Relaxed structures: Pt(001) on AlF3(11−20) (rhombohedral trifluoride structure)

The metal film is strained to fit the substrate, and the learned potential PET-MAD placed it. DFT then relaxed the substrate's upper half and the film's two nearest planes, with the rest of the film rigid.

The substrate's slab alone (16 Al and 48 F atoms), relaxed in r2SCAN+rVV10:
64
Lattice="-6.65 4.9942 0 -7.2175 -4.9942 0 0 0 29.3352" pbc="T T F"
F -6.466 -0.872 5.5
F -10.87 0.873 5.5
F -3.936 0.872 5.5
F -6.182 4.122 5.5
F -8.668 0 6.392
F -1.734 0 6.392
Al -6.921 -0.057 6.851
Al -10.415 0.057 6.85
Al -3.481 0.057 6.85
Al -6.637 4.937 6.851
F -12.135 0 7.476
F -5.201 0 7.476
F -7.426 -3.464 7.646
F -10.193 -1.53 7.646
F -3.259 -1.53 7.646
F -7.142 1.531 7.646
F -7.367 -1.031 8.249
F -9.968 1.031 8.248
F -3.035 1.031 8.248
F -7.083 3.963 8.249
F -5.343 -2.497 8.707
F -5.059 2.497 8.707
Al -10.549 -2.469 9.167
Al -7.069 -2.525 9.167
Al -3.616 -2.469 9.167
Al -6.786 2.47 9.167
F -8.809 -2.497 9.636
F -8.526 2.497 9.636
F -6.81 -3.998 10.129
F -10.808 -0.996 10.129
F -3.874 -0.996 10.129
F -6.526 0.996 10.129
F -6.693 -1.528 10.637
F -10.642 1.528 10.637
F -3.709 1.528 10.637
F -6.409 3.466 10.637
F -8.668 0 11.107
F -1.734 0 11.107
Al -10.405 0.032 11.578
Al -6.93 -0.032 11.578
Al -3.472 0.032 11.578
Al -6.646 4.962 11.578
F -12.134 0 12.027
F -5.201 0 12.027
F -7.51 -3.532 12.497
F -10.109 -1.462 12.498
F -3.175 -1.462 12.498
F -7.227 1.462 12.497
F -7.283 -0.965 13.104
F -10.052 0.965 13.104
F -3.118 0.965 13.104
F -6.999 4.029 13.104
F -5.342 -2.497 13.265
F -5.059 2.497 13.265
Al -7.062 -2.557 13.893
Al -10.556 -2.439 13.894
Al -3.622 -2.439 13.894
Al -6.778 2.438 13.893
F -8.809 -2.497 14.355
F -8.525 2.497 14.355
F -6.605 -3.383 15.238
F -11.014 -1.618 15.241
F -4.08 -1.618 15.241
F -6.321 1.611 15.238

The strained film alone (36 Pt atoms), relaxed in r2SCAN+rVV10:
36
Lattice="-6.65 4.9942 0 -7.2175 -4.9942 0 0 0 29.3352" pbc="T T F"
Pt -7.16 -2.005 17.464
Pt -3.276 -1.45 17.464
Pt -9.376 -0.341 17.464
Pt -5.493 0.214 17.464
Pt -1.609 0.769 17.464
Pt -11.593 1.324 17.464
Pt -7.709 1.879 17.464
Pt -3.826 2.434 17.464
Pt -6.043 4.099 17.464
Pt -6.884 -3.946 19.378
Pt -9.1 -2.281 19.378
Pt -5.217 -1.726 19.378
Pt -11.317 -0.616 19.378
Pt -7.433 -0.061 19.378
Pt -3.55 0.494 19.378
Pt -9.65 1.603 19.378
Pt -5.767 2.158 19.378
Pt -7.983 3.823 19.378
Pt -7.157 -2 21.313
Pt -3.273 -1.445 21.313
Pt -9.373 -0.335 21.313
Pt -5.49 0.219 21.313
Pt -1.606 0.774 21.313
Pt -11.59 1.329 21.313
Pt -7.706 1.884 21.313
Pt -3.823 2.439 21.313
Pt -6.039 4.104 21.313
Pt -6.882 -3.942 23.276
Pt -9.098 -2.278 23.276
Pt -5.215 -1.723 23.276
Pt -11.315 -0.613 23.276
Pt -7.431 -0.058 23.276
Pt -3.548 0.497 23.276
Pt -9.648 1.607 23.276
Pt -5.765 2.162 23.276
Pt -7.981 3.826 23.276
